Relaxed structures from a DFT study of these cases:
- an O vacancy near the interface of amorphous HfO2 on amorphous InGaZn4O7
- an O vacancy with added 2 H near the interface of amorphous HfO2 on amorphous InGaZn4O7

They can include metastable forms and reference structures, such as a clean host or a free molecule. Learned potentials proposed many of the starting structures, and made any amorphous part.

A periodic cell (Ga11H2Hf40In11O156Zn44, charge +2), relaxed in r2SCAN:
264
Lattice="11 0 0 0 11 0 0 0 26.5684" pbc="T T T"
O 4.443 8.62 0.083
O 2.986 6.48 0.636
O 10.951 7.198 0.587
In 1.489 2.619 0.831
O 6.866 8.973 0.917
Zn 7.387 7.1 1.093
O 1.853 10.026 1.134
Zn 0.083 10.935 1.097
O 6.182 5.587 1.306
Zn 5.868 1.821 1.432
Zn 2.893 8.412 1.391
H 9.735 10.007 1.384
O 1.306 4.569 1.467
O 5.233 10.974 1.508
In 7.939 10.591 1.681
Zn 3.338 0.084 2.041
O 10.854 1.709 2.022
Zn 4.427 6.009 1.98
O 7.74 1.54 2.333
Zn 10.243 7.712 2.296
O 2.614 1.859 2.434
O 5.266 3.336 2.414
Zn 5.568 9.106 2.49
O 8.854 4.17 2.691
Zn 6.868 4.358 2.696
Ga 9.274 2.415 2.806
O 8.441 7.26 2.773
O 4.204 7.831 2.827
Zn 1.482 5.179 3.249
O 3.454 5.438 3.618
O 7.029 9.956 3.595
Zn 0.974 1.862 3.711
In 3.721 3.218 3.733
O 0.111 6.481 3.702
O 10.286 9.142 3.897
O 3.931 10.604 3.924
In 8.97 5.709 4.172
Zn 5.732 0.228 4.361
O 1.715 3.533 4.436
O 9.938 1.867 4.515
O 2.18 8.366 4.54
Zn 8.225 8.748 4.538
O 7.008 4.891 4.608
Ga 3.607 7.064 4.598
Zn 10.163 10.925 4.726
Ga 0.412 7.944 4.814
O 5.031 2.076 4.982
O 1.252 0.308 5.069
Ga 2.731 10.048 5.142
Zn 6.37 3.361 5.513
O 8.248 7.196 5.679
O 5.047 7.411 5.675
Zn 1.021 4.697 5.931
O 10.014 4.954 5.876
Zn 9.554 3.054 6.126
Zn 6.482 6.146 6.121
O 8.873 10.35 6.069
O 2.357 6.102 6.26
O 5.987 10.856 6.349
Ga 1.17 1.358 6.633
O 0.074 7.926 6.6
Zn 4.665 1.327 6.743
O 7.757 2.407 6.719
Zn 5.346 8.995 6.747
Ga 7.676 0.487 6.913
O 0.453 3.005 6.92
O 5.323 4.499 6.883
O 3.294 9.514 6.851
In 9.44 6.571 7.349
O 2.843 1.139 7.371
Zn 10.194 9.568 7.386
Zn 3.675 5.287 7.482
Zn 1.966 7.646 7.579
O 0.054 0.324 7.68
O 7.598 5.524 7.967
O 6.335 8.339 8.334
In 6.554 3.656 8.437
Ga 2.666 10.466 8.445
O 5.216 2.013 8.489
O 7.692 0.259 8.725
Zn 0.63 3.883 8.728
O 10.673 5.567 8.738
O 3.472 6.897 8.843
O 9.389 8.386 8.75
O 1.438 9.112 8.81
O 2.593 4.147 8.885
Zn 3.306 2.357 9.207
Ga 0.225 0.925 9.429
Zn 4.625 8.354 9.437
Zn 5.744 0.536 9.603
In 6.729 6.454 9.617
O 4.189 10.249 9.577
O 2.032 0.778 9.806
O 10.663 2.595 9.815
In 7.701 9.341 9.793
O 5.335 4.887 10.032
In 10.947 8.943 10.316
Zn 8.267 1.349 10.42
O 7.361 3.113 10.409
O 10.091 10.877 10.374
In 3.277 5.508 10.451
Ga 10.277 5.912 10.477
O 6.042 7.997 10.847
O 8.423 6.112 10.887
O 4.064 2.087 11.039
O 0.545 7.107 11.064
O 6.898 10.983 11.082
Zn 5.567 3.343 11.368
O 8.932 8.861 11.497
In 3.322 10.98 11.517
Zn 8.414 4.256 11.644
O 10.414 4.547 11.733
Zn 10.762 2.618 11.774
O 1.577 9.793 11.917
O 2.281 4.588 12.083
O 3.7 6.882 12.099
Zn 2.058 7.952 12.175
Zn 9.399 10.623 12.24
O 9.076 1.595 12.298
Zn 2.739 2.663 12.396
Zn 8.292 7.384 12.55
Ga 5.158 7.942 12.553
O 4.698 9.728 12.582
Zn 6.368 10.769 12.932
O 1.012 1.811 12.978
Zn 0.573 5.435 13.069
O 5.141 3.999 13.169
O 6.525 7.023 13.418
O 3.708 0.925 13.464
O 8.186 4.096 13.575
Zn 3.486 5.116 13.616
Zn 1.029 10.859 13.685
O 6.538 1.598 13.787
O 1.367 7.119 13.778
Ga 8.268 2.263 13.873
O 9.52 6.668 13.903
O 10.193 9.973 13.878
Zn 6.485 5.08 13.957
Zn 10.725 8.123 14.328
O 7.153 9.574 14.278
O 2.955 3.203 14.395
O 10.937 4.276 14.649
Zn 4.054 10.248 14.6
Hf 4.801 2.216 14.672
O 4.486 8.212 14.752
O 2.147 9.725 14.893
Hf 1.134 2.689 14.975
O 9.305 1.511 15.198
Hf 9.279 5.25 15.35
O 3.098 5.754 15.444
Hf 2.542 7.706 15.418
Hf 8.72 10.329 15.364
Hf 6.488 7.833 15.515
O 0.969 0.874 15.646
O 7.262 5.879 15.604
O 4.751 0.683 16.035
O 5.118 3.758 16.043
O 0.604 7.919 16.174
O 8.427 8.354 16.157
O 8.212 3.739 16.251
O 7.509 0.468 16.544
O 10.226 9.993 16.611
O 1.839 3.296 16.805
Hf 1.288 10.27 16.869
O 5.389 6.558 17.007
O 5.857 9.1 17.007
Hf 3.386 4.623 17.12
O 9.779 6.024 17.166
O 2.857 8.759 17.205
Hf 8.737 2.028 17.252
Hf 6.585 4.689 17.334
Hf 10.054 8.058 17.466
Hf 5.834 0.062 17.663
O 1.987 0.636 18.122
O 10.262 3.48 18.113
Hf 4.456 7.928 18.152
O 10.192 1.002 18.303
O 2.988 6.22 18.329
O 7.301 2.919 18.382
Hf 0.952 2.259 18.488
O 4.898 4.263 18.491
O 0.28 9.394 18.66
O 7.656 5.836 18.781
O 7.544 0.341 19.004
O 8.707 8.681 19.01
O 4.733 9.857 18.995
O 5.096 1.479 19.197
O 2.349 3.78 19.184
Hf 9.59 5.08 19.173
O 0.347 6.839 19.345
Hf 9.377 10.624 19.64
O 5.537 7.34 19.807
Hf 4.197 3.207 20.067
Hf 1.893 5.654 20.075
Hf 7.589 7.471 20.119
Hf 7.241 2.026 20.325
Hf 1.074 8.74 20.353
O 0.722 1.966 20.511
O 8.659 3.709 20.52
Hf 4.385 10.974 20.575
O 0.001 4.643 20.703
O 2.756 7.54 20.704
O 2.451 10.24 20.748
O 9.043 1.239 20.826
O 9.061 6.419 20.852
O 5.924 3.471 21.06
O 10.955 10.35 21.067
O 3.375 1.656 21.228
O 3.537 4.874 21.241
O 6.205 0.532 21.403
Hf 10.152 2.765 21.528
O 8.491 9.811 21.519
Hf 4.715 7.463 21.68
Hf 1.621 0.714 21.912
O 4.81 9.483 21.937
O 0.018 7.945 22.038
O 6.817 8.012 22.016
O 1.434 5.864 22.338
Hf 10.234 5.883 22.391
O 5.741 5.966 22.639
Hf 6.711 10.069 22.664
O 7.639 2.418 22.81
O 1.671 3.064 22.934
Hf 6.542 4.117 22.906
Hf 10.05 9.878 22.901
O 10.81 1.116 22.976
Hf 2.884 4.516 23.143
O 10.295 3.934 23.197
O 1.334 9.715 23.228
O 8.31 5.537 23.298
O 3.629 7.464 23.406
Hf 1.616 7.659 23.436
O 4.655 3.461 23.607
O 8.937 8.234 23.72
O 2.406 0.847 23.862
O 8.375 10.864 23.888
Hf 7.135 7.083 24.018
O 5.772 0.539 24.225
Hf 0.453 2.417 24.535
O 0.013 6.64 24.451
O 6.207 8.905 24.462
Hf 4.079 1.814 24.805
Hf 7.551 1.755 24.801
O 2.507 5.669 24.807
H 8.407 10.516 24.799
Zn 9.206 4.232 24.892
O 7.268 3.829 24.961
O 9.452 2.176 25.141
O 10.622 9.739 25.118
O 5.637 6.144 25.221
Hf 1.815 10.375 25.233
O 2.067 8.314 25.331
Hf 3.954 7.142 25.452
Hf 9.901 7.921 25.506
O 2.508 2.906 25.57
O 0.08 4.127 25.736
O 3.715 0.032 25.83
O 8.2 6.95 25.868
Hf 5.632 10.171 26.032
O 0.785 0.975 26.092
O 5.486 2.468 26.167
O 7.4 0.287 26.297
Zn 5.969 4.454 26.278
Hf 1.159 5.72 26.396

A periodic cell (Ga11H2Hf40In11O156Zn44, charge +2), relaxed in r2SCAN:
264
Lattice="11 0 0 0 11 0 0 0 26.5684" pbc="T T T"
O 4.479 8.61 0.129
O 0.092 7.498 0.636
H 0.77 8.212 0.598
O 2.969 6.508 0.654
In 1.461 2.64 0.827
O 6.91 9.005 0.912
Zn 7.339 7.096 1.091
Zn 0.093 10.963 1.117
O 1.804 9.912 1.192
O 6.17 5.552 1.298
O 1.267 4.609 1.437
H 9.746 10.017 1.381
Zn 5.829 1.834 1.461
Zn 3.016 8.425 1.496
O 5.212 10.966 1.516
In 7.944 10.636 1.688
Zn 3.319 0.085 2.043
O 10.841 1.726 2.033
Zn 4.433 5.991 1.992
O 7.73 1.56 2.381
O 2.599 1.864 2.422
Zn 10.167 7.872 2.393
Zn 5.622 9.117 2.511
O 5.331 3.315 2.562
O 8.88 4.196 2.706
Zn 6.9 4.388 2.712
O 8.426 7.237 2.728
Ga 9.268 2.438 2.829
O 4.29 7.812 2.88
Zn 1.471 5.218 3.217
O 3.436 5.452 3.616
O 7.045 9.992 3.621
Zn 0.968 1.883 3.713
O 0.111 6.539 3.679
In 3.704 3.225 3.752
O 10.29 9.187 3.95
O 3.93 10.624 3.923
In 8.979 5.756 4.173
Zn 5.725 0.266 4.367
O 1.696 3.564 4.414
O 9.946 1.9 4.537
O 2.203 8.385 4.53
O 7.038 4.92 4.636
Ga 3.61 7.05 4.644
Zn 8.198 8.875 4.706
Ga 0.439 7.965 4.829
Zn 10.181 10.972 4.765
O 5.004 2.084 5.024
O 1.264 0.338 5.08
Ga 2.741 10.068 5.148
Zn 6.349 3.384 5.493
O 8.264 7.24 5.688
O 5.05 7.416 5.718
Zn 1.033 4.73 5.919
O 10.03 5 5.874
Zn 9.556 3.103 6.134
Zn 6.499 6.164 6.142
O 8.878 10.373 6.095
O 2.383 6.134 6.241
O 6 10.867 6.355
Ga 1.179 1.397 6.639
O 0.1 7.951 6.612
O 7.76 2.438 6.718
Zn 4.674 1.331 6.774
Zn 5.345 9.014 6.766
Ga 7.676 0.525 6.929
O 0.469 3.049 6.916
O 5.323 4.516 6.884
O 3.297 9.538 6.858
O 2.844 1.164 7.386
In 9.449 6.604 7.359
Zn 10.24 9.597 7.421
Zn 3.689 5.32 7.493
Zn 1.98 7.681 7.593
O 0.038 0.381 7.675
O 7.602 5.558 7.962
O 6.344 8.367 8.347
In 6.56 3.682 8.432
O 5.225 2.036 8.503
Ga 2.67 10.499 8.456
O 7.699 0.292 8.735
Zn 0.641 3.913 8.729
O 10.687 5.596 8.734
O 3.469 6.937 8.845
O 9.399 8.412 8.755
O 1.413 9.166 8.794
O 2.603 4.181 8.883
Zn 3.312 2.392 9.214
Ga 0.228 0.96 9.432
Zn 4.638 8.382 9.46
Zn 5.744 0.571 9.633
In 6.737 6.484 9.622
O 4.19 10.276 9.583
O 2.034 0.812 9.815
O 10.671 2.631 9.817
In 7.712 9.372 9.8
O 5.339 4.921 10.025
In 10.957 8.976 10.337
Zn 8.275 1.384 10.414
O 7.366 3.148 10.403
O 10.095 10.907 10.368
In 3.283 5.538 10.456
Ga 10.295 5.943 10.473
O 8.44 6.144 10.875
O 6.057 8.029 10.859
O 4.076 2.118 11.036
O 0.573 7.133 11.046
O 6.912 0.01 11.089
Zn 5.574 3.378 11.367
In 3.322 0.012 11.524
O 8.95 8.891 11.501
Zn 8.426 4.289 11.633
O 10.426 4.578 11.727
Zn 10.781 2.652 11.78
O 1.58 9.817 11.91
O 2.294 4.612 12.084
O 3.717 6.915 12.088
Zn 2.077 7.98 12.165
Zn 9.412 10.659 12.24
O 9.086 1.628 12.28
Zn 2.749 2.687 12.406
Zn 8.304 7.408 12.543
Ga 5.168 7.974 12.576
O 4.705 9.765 12.578
Zn 6.377 10.799 12.935
O 1.021 1.845 12.99
Zn 0.581 5.459 13.07
O 5.146 4.03 13.167
O 6.55 7.041 13.409
O 3.709 0.968 13.456
O 8.191 4.125 13.561
Zn 3.492 5.139 13.621
Zn 1.043 10.9 13.695
O 6.541 1.63 13.775
Ga 8.27 2.291 13.849
O 1.39 7.139 13.762
O 9.552 6.683 13.873
O 10.214 10.001 13.869
Zn 6.489 5.102 13.966
Zn 10.745 8.148 14.301
O 7.157 9.599 14.274
O 2.964 3.235 14.404
O 10.949 4.292 14.643
Zn 4.08 10.287 14.593
Hf 4.811 2.249 14.677
O 4.519 8.225 14.71
O 2.183 9.763 14.883
Hf 1.154 2.721 15.004
O 9.306 1.534 15.167
Hf 9.289 5.275 15.328
O 3.105 5.782 15.449
Hf 2.576 7.739 15.394
Hf 8.736 10.347 15.354
Hf 6.511 7.85 15.507
O 0.972 0.894 15.644
O 7.269 5.904 15.605
O 4.769 0.695 16.015
O 5.117 3.782 16.041
O 0.638 7.971 16.136
O 8.466 8.356 16.096
O 8.214 3.776 16.236
O 7.537 0.469 16.549
O 10.232 10.023 16.62
O 1.872 3.322 16.836
Hf 1.301 10.279 16.859
O 5.374 6.546 17.007
O 5.878 9.094 17.005
Hf 3.413 4.656 17.121
O 9.821 6.031 17.127
Hf 8.753 2.07 17.2
O 2.893 8.748 17.186
Hf 6.607 4.707 17.36
Hf 10.077 8.046 17.424
Hf 5.843 0.06 17.658
O 1.956 0.659 18.122
O 10.277 3.507 18.053
Hf 4.481 7.921 18.164
O 10.152 1.03 18.308
O 7.254 2.835 18.316
O 3.001 6.216 18.385
Hf 0.927 2.278 18.52
O 4.902 4.25 18.508
O 0.319 9.372 18.633
O 7.689 5.815 18.753
O 8.752 8.636 18.916
O 7.485 0.233 19.016
O 4.71 9.864 18.967
O 5.101 1.462 19.22
Hf 9.579 5.085 19.161
O 2.322 3.76 19.266
O 0.326 6.814 19.358
Hf 9.362 10.581 19.552
O 5.614 7.387 19.827
Hf 4.202 3.186 20.075
Hf 1.865 5.634 20.104
Hf 7.66 7.617 20.247
Hf 7.212 1.946 20.282
O 8.659 3.599 20.367
Hf 1.049 8.725 20.355
O 0.623 1.948 20.528
Hf 4.366 10.927 20.581
O 10.947 4.639 20.741
O 2.407 10.243 20.701
O 2.715 7.526 20.758
O 8.977 1.08 20.851
O 8.995 6.361 20.916
O 10.885 10.306 21.042
O 5.915 3.37 21.104
O 3.352 1.628 21.208
O 3.592 4.947 21.242
O 8.378 9.488 21.311
O 6.178 0.487 21.447
Hf 10 2.697 21.563
Hf 4.696 7.32 21.662
Hf 1.592 0.719 21.878
O 4.769 9.386 21.881
O 6.734 7.901 22.135
O 10.996 7.911 22.057
O 1.425 5.844 22.37
Hf 10.246 5.834 22.406
O 7.896 2.5 22.694
O 5.743 5.828 22.686
Hf 6.678 9.97 22.656
O 1.711 3.089 22.879
Hf 9.966 9.896 22.853
O 10.808 1.084 22.976
Hf 6.538 3.989 22.963
Hf 2.928 4.516 23.138
O 10.325 3.896 23.207
O 1.393 9.711 23.164
O 8.305 5.447 23.436
O 3.643 7.397 23.417
Hf 1.627 7.676 23.406
O 4.625 3.386 23.608
O 8.319 10.839 23.583
O 8.883 8.18 23.669
O 2.334 0.9 23.873
Hf 7.061 6.99 24.041
O 5.757 0.583 24.293
Hf 0.524 2.43 24.492
O 0.032 6.659 24.518
O 6.171 8.869 24.503
Hf 7.788 1.477 24.654
O 2.547 5.621 24.844
Hf 4.063 1.816 24.867
Zn 9.136 4.125 24.873
O 7.16 3.535 24.973
O 10.622 9.726 24.999
O 9.557 2.124 25.159
Hf 1.797 10.383 25.17
O 5.612 6.088 25.26
O 2.077 8.31 25.316
Hf 9.795 7.962 25.386
O 2.394 2.932 25.527
Hf 3.958 7.16 25.481
O 0.05 4.153 25.728
O 3.684 10.973 25.806
O 8.199 6.922 25.901
Hf 5.643 10.185 26.038
O 0.811 0.935 26.122
O 7.349 0.397 26.349
Zn 5.908 4.364 26.277
Hf 1.175 5.698 26.312
O 5.055 2.594 26.4

A periodic cell (Ga11H2Hf40In11O156Zn44), relaxed in r2SCAN:
264
Lattice="11 0 0 0 11 0 0 0 26.5684" pbc="T T T"
O 4.485 8.61 0.113
O 10.933 7.214 0.573
O 2.973 6.526 0.671
In 1.424 2.592 0.869
O 6.928 9.067 0.921
Zn 7.365 7.152 1.107
O 1.814 10.031 1.202
Zn 10.934 10.86 1.161
O 6.191 5.594 1.309
Zn 5.956 1.783 1.429
Zn 2.91 8.465 1.373
O 1.335 4.571 1.502
O 5.125 10.985 1.505
In 8.296 10.585 1.625
Zn 4.437 6.04 1.955
Zn 3.278 0.102 2.101
O 10.85 1.758 2.071
Zn 10.253 7.87 2.278
O 7.732 1.507 2.405
O 2.594 1.89 2.482
O 5.351 3.29 2.522
Zn 5.642 9.233 2.461
O 8.869 4.189 2.704
Zn 6.893 4.383 2.707
Ga 9.249 2.42 2.825
O 8.461 7.299 2.775
O 4.296 7.902 2.791
Zn 1.511 5.224 3.271
O 3.481 5.514 3.638
O 7.074 10.006 3.601
Zn 0.964 1.913 3.747
In 3.733 3.238 3.729
O 0.128 6.524 3.696
O 10.326 9.152 3.945
O 3.954 10.642 3.973
In 9.007 5.744 4.155
Zn 5.783 0.276 4.35
O 9.937 1.895 4.548
O 1.741 3.577 4.472
Ga 3.741 7.198 4.478
Zn 8.21 8.737 4.476
O 7.041 4.926 4.633
O 2.234 8.377 4.595
Zn 10.138 10.949 4.688
Ga 0.456 7.947 4.841
O 5.022 2.098 5.029
O 1.262 0.332 5.099
Ga 2.749 10.088 5.179
Zn 6.349 3.399 5.498
O 8.264 7.231 5.683
O 5.069 7.449 5.699
O 10.004 4.972 5.884
Zn 0.999 4.684 5.969
Zn 9.534 3.076 6.131
Zn 6.507 6.176 6.125
O 8.9 10.424 6.102
O 2.248 6.058 6.446
O 6.008 10.887 6.368
O 0.07 7.955 6.622
Ga 1.17 1.364 6.66
Zn 4.659 1.322 6.764
O 7.745 2.45 6.754
Zn 5.365 9.039 6.766
Ga 7.682 0.528 6.933
O 5.339 4.541 6.907
O 3.343 9.596 6.882
O 0.419 2.994 6.957
In 9.451 6.59 7.347
O 2.842 1.191 7.425
Zn 10.168 9.59 7.377
Zn 3.678 5.289 7.495
O 0.131 0.283 7.738
Zn 1.907 7.572 7.679
O 7.62 5.551 7.989
In 6.578 3.67 8.435
O 6.346 8.365 8.359
O 5.236 2.031 8.506
Ga 2.674 10.474 8.47
O 7.713 0.283 8.748
Zn 0.65 3.904 8.743
O 10.69 5.593 8.751
O 9.402 8.409 8.771
O 2.605 4.146 8.939
O 3.517 6.899 8.898
O 1.501 9.077 8.874
Zn 3.324 2.361 9.223
Ga 0.252 0.94 9.464
Zn 4.635 8.377 9.467
Zn 5.76 0.561 9.625
In 6.732 6.476 9.629
O 4.211 10.272 9.604
O 10.682 2.609 9.835
In 7.711 9.36 9.814
O 2.051 0.774 9.853
O 5.366 4.894 10.06
In 10.959 8.96 10.327
Zn 8.29 1.364 10.43
O 7.384 3.126 10.417
O 10.111 10.893 10.404
In 3.314 5.506 10.482
Ga 10.285 5.932 10.487
O 8.434 6.132 10.897
O 6.059 8.014 10.876
O 6.916 0.003 11.103
O 4.088 2.103 11.056
O 0.546 7.125 11.09
Zn 5.593 3.35 11.384
O 8.944 8.879 11.516
In 3.34 10.992 11.54
Zn 8.423 4.276 11.65
O 10.425 4.564 11.74
Zn 10.779 2.639 11.795
O 1.596 9.801 11.942
O 2.296 4.6 12.107
O 3.725 6.891 12.13
Zn 2.079 7.96 12.184
O 9.092 1.61 12.308
Zn 9.419 10.638 12.264
Zn 2.757 2.672 12.415
Zn 8.31 7.398 12.563
Ga 5.178 7.957 12.595
O 4.721 9.748 12.602
O 1.028 1.833 12.992
Zn 6.391 10.787 12.952
Zn 0.582 5.451 13.083
O 5.154 4.015 13.183
O 6.558 7.031 13.435
O 3.721 0.948 13.475
O 8.191 4.111 13.577
Zn 3.498 5.13 13.636
Zn 1.058 10.876 13.704
O 6.551 1.619 13.798
O 1.4 7.124 13.79
Ga 8.281 2.28 13.879
O 9.558 6.673 13.894
O 10.22 9.982 13.89
Zn 6.491 5.091 13.992
Zn 10.757 8.132 14.336
O 7.173 9.593 14.295
O 2.966 3.216 14.415
Zn 4.09 10.271 14.616
Hf 4.816 2.24 14.696
O 10.947 4.278 14.651
O 4.53 8.216 14.74
O 2.195 9.735 14.897
Hf 1.153 2.705 15.01
O 9.324 1.529 15.196
Hf 9.292 5.264 15.352
Hf 2.589 7.72 15.429
Hf 8.751 10.332 15.384
O 3.119 5.763 15.462
Hf 6.519 7.845 15.543
O 0.992 0.868 15.624
O 7.274 5.894 15.625
O 4.776 0.691 16.038
O 5.118 3.77 16.057
O 8.477 8.349 16.128
O 8.215 3.761 16.249
O 0.655 7.946 16.165
O 7.545 0.464 16.564
O 10.259 10.002 16.63
O 1.856 3.313 16.838
Hf 1.32 10.279 16.876
O 5.392 6.563 17.03
O 5.885 9.102 17.029
Hf 3.406 4.637 17.145
O 9.828 6.025 17.136
Hf 8.75 2.066 17.237
O 2.908 8.766 17.205
Hf 6.615 4.709 17.391
Hf 10.107 8.033 17.47
Hf 5.853 0.068 17.688
O 1.962 0.682 18.112
O 10.272 3.507 18.08
Hf 4.483 7.922 18.2
O 10.169 1.025 18.313
O 7.259 2.851 18.347
O 2.999 6.222 18.354
Hf 0.925 2.29 18.545
O 4.903 4.256 18.524
O 0.341 9.387 18.65
O 7.699 5.806 18.756
O 8.764 8.66 18.931
O 7.502 0.269 19.031
O 4.726 9.874 18.99
O 5.093 1.478 19.231
Hf 9.582 5.098 19.196
O 2.329 3.784 19.253
O 0.311 6.828 19.329
Hf 9.374 10.599 19.586
O 5.649 7.411 19.838
Hf 4.2 3.209 20.112
Hf 1.858 5.655 20.115
Hf 7.224 1.974 20.332
Hf 7.678 7.674 20.299
O 8.669 3.625 20.399
Hf 1.085 8.759 20.37
O 0.649 1.973 20.547
Hf 4.366 10.954 20.593
O 2.765 7.558 20.664
O 2.409 10.288 20.653
O 10.962 4.663 20.754
O 8.999 1.112 20.861
O 9 6.393 20.937
O 5.915 3.398 21.121
O 10.896 10.327 21.067
O 3.356 1.648 21.244
O 3.594 4.978 21.225
O 8.383 9.508 21.317
O 6.18 0.506 21.452
Hf 10.033 2.726 21.592
Hf 4.707 7.353 21.669
Hf 1.593 0.71 21.917
O 4.735 9.423 21.915
O 0.02 7.954 22.047
O 6.722 7.97 22.159
O 1.44 5.907 22.335
Hf 10.235 5.884 22.47
O 5.77 5.861 22.642
O 7.865 2.502 22.688
Hf 6.628 10.026 22.732
Hf 9.944 9.832 22.86
O 10.82 1.137 22.969
O 1.742 3.181 22.953
Hf 6.553 4.029 22.991
O 1.532 9.737 23.117
O 10.329 3.934 23.224
Hf 2.947 4.617 23.163
O 8.281 5.426 23.436
O 3.62 7.319 23.391
Hf 1.611 7.713 23.449
O 4.629 3.442 23.636
O 8.329 10.821 23.629
O 8.936 8.09 23.652
O 2.29 0.958 23.902
Hf 7.097 7.022 24.054
O 5.768 0.566 24.258
Hf 0.543 2.438 24.525
O 0.035 6.636 24.463
O 6.171 8.883 24.53
Hf 7.772 1.502 24.676
Hf 4.049 1.867 24.887
Zn 9.159 4.135 24.917
O 2.512 5.641 24.886
O 10.722 9.635 24.861
O 7.184 3.555 24.993
O 9.553 2.118 25.135
O 5.609 6.074 25.234
Hf 1.805 10.409 25.203
O 2.135 8.35 25.316
Hf 3.951 7.148 25.48
Hf 9.869 7.922 25.497
O 2.404 2.905 25.611
H 8.649 9.712 25.553
O 0.032 4.127 25.784
O 3.697 10.998 25.77
O 8.185 6.911 25.887
H 8.203 9.247 25.949
O 0.749 0.913 26.128
Hf 5.628 10.221 26.088
Zn 5.919 4.382 26.296
O 7.288 0.507 26.403
O 5.099 2.594 26.388
Hf 1.131 5.698 26.425
